Relaxed structures: Fm-3m Pd(111) on P-31m Ta2N(10-10)

4 cells of Pd(111) on 1 of Ta2N(10-10), with [1-21] along [0001]; the film is strained by +3.1% and −4.2% in the plane and +0.8% along its normal. The learned potential PET-MAD placed the film on the substrate, for up to three pairs of terminations. DFT then relaxed up to 6 Å on each side of the interface, with the rest of the substrate held and the rest of the film rigid, and the same atoms of each slab alone.

The interface (9 N, 24 Pd and 18 Ta atoms), relaxed in r2SCAN+rVV10:
51
Lattice="4.9232 0 0 0 5.2791 0 0 0 40.32" pbc="T T F"
N 2.459 2.641 7.373
Ta 3.489 0.927 7.527
Ta 1.423 4.347 7.519
N 0 0.001 8.832
Ta 1.209 1.736 8.902
Ta 3.714 3.539 8.899
Ta 3.705 0.862 10.432
N 2.462 2.643 10.425
Ta 1.208 4.417 10.431
Ta 1.22 1.767 11.959
Ta 3.703 3.51 11.957
N 2.462 5.278 11.956
Ta 3.71 0.88 13.48
N 0 2.64 13.48
Ta 1.213 4.399 13.48
N 2.46 0.002 15.011
Ta 1.219 1.767 15
Ta 3.704 3.52 15.003
Ta 3.71 0.891 16.538
N 2.459 2.652 16.527
Ta 1.203 4.41 16.536
Ta 1.171 1.774 18.05
Ta 3.735 3.535 18.066
N 4.913 0.019 18.158
N 2.443 2.649 19.436
Ta 1.37 4.373 19.54
Ta 3.529 0.926 19.562
Pd 4.845 1.522 21.647
Pd 4.718 4.162 21.554
Pd 2.332 2.805 21.655
Pd 2.308 0.179 21.768
Pd 3.905 2.814 23.923
Pd 3.934 0.174 23.966
Pd 1.456 1.488 23.994
Pd 1.427 4.11 23.954
Pd 0.533 0.159 26.221
Pd 2.992 1.486 26.225
Pd 0.51 2.803 26.218
Pd 2.985 4.123 26.203
Pd 2.072 0.162 28.465
Pd 4.533 1.481 28.465
Pd 2.072 2.801 28.465
Pd 4.533 4.121 28.465
Pd 3.627 0.163 30.696
Pd 1.166 1.482 30.696
Pd 3.627 2.802 30.696
Pd 1.166 4.122 30.696
Pd 0.25 0.162 32.961
Pd 2.711 1.482 32.961
Pd 0.25 2.802 32.961
Pd 2.711 4.122 32.961

The slab of P-31m Ta2N(10-10) alone (9 N and 18 Ta atoms), relaxed in r2SCAN+rVV10:
27
Lattice="4.9232 0 0 0 5.2791 0 0 0 25.6" pbc="T T F"
N 2.459 2.641 6.693
Ta 3.489 0.927 6.847
Ta 1.423 4.347 6.839
N 0 0.001 8.153
Ta 1.209 1.736 8.223
Ta 3.714 3.539 8.22
N 2.462 2.643 9.746
Ta 3.705 0.862 9.752
Ta 1.208 4.417 9.752
Ta 1.22 1.767 11.28
Ta 3.703 3.51 11.277
N 2.462 5.278 11.276
Ta 3.71 0.88 12.8
N 0 2.64 12.8
Ta 1.213 4.399 12.8
N 2.462 0 14.323
Ta 1.217 1.766 14.33
Ta 3.707 3.513 14.331
N 2.462 2.639 15.84
Ta 3.704 0.867 15.87
Ta 1.219 4.411 15.87
Ta 1.203 1.748 17.405
Ta 3.72 3.53 17.404
N 0 0 17.45
Ta 3.528 0.956 18.744
Ta 1.395 4.322 18.743
N 2.462 2.639 18.861

The strained slab of Fm-3m Pd(111) alone (24 Pd atoms), relaxed in r2SCAN+rVV10:
24
Lattice="4.9232 0 0 0 5.2791 0 0 0 25.6" pbc="T T F"
Pd 2.357 0.21 7.181
Pd 4.819 1.528 7.184
Pd 2.357 2.85 7.184
Pd 4.818 4.168 7.183
Pd 3.891 0.201 9.449
Pd 1.43 1.521 9.45
Pd 3.89 2.84 9.45
Pd 1.429 4.161 9.448
Pd 0.521 0.196 11.685
Pd 2.984 1.515 11.686
Pd 0.522 2.835 11.685
Pd 2.982 4.155 11.685
Pd 2.086 0.193 13.923
Pd 4.548 1.513 13.923
Pd 2.086 2.833 13.923
Pd 4.548 4.152 13.923
Pd 3.642 0.194 16.154
Pd 1.18 1.514 16.154
Pd 3.642 2.834 16.154
Pd 1.18 4.154 16.154
Pd 0.264 0.194 18.419
Pd 2.726 1.514 18.419
Pd 0.264 2.833 18.419
Pd 2.726 4.153 18.419
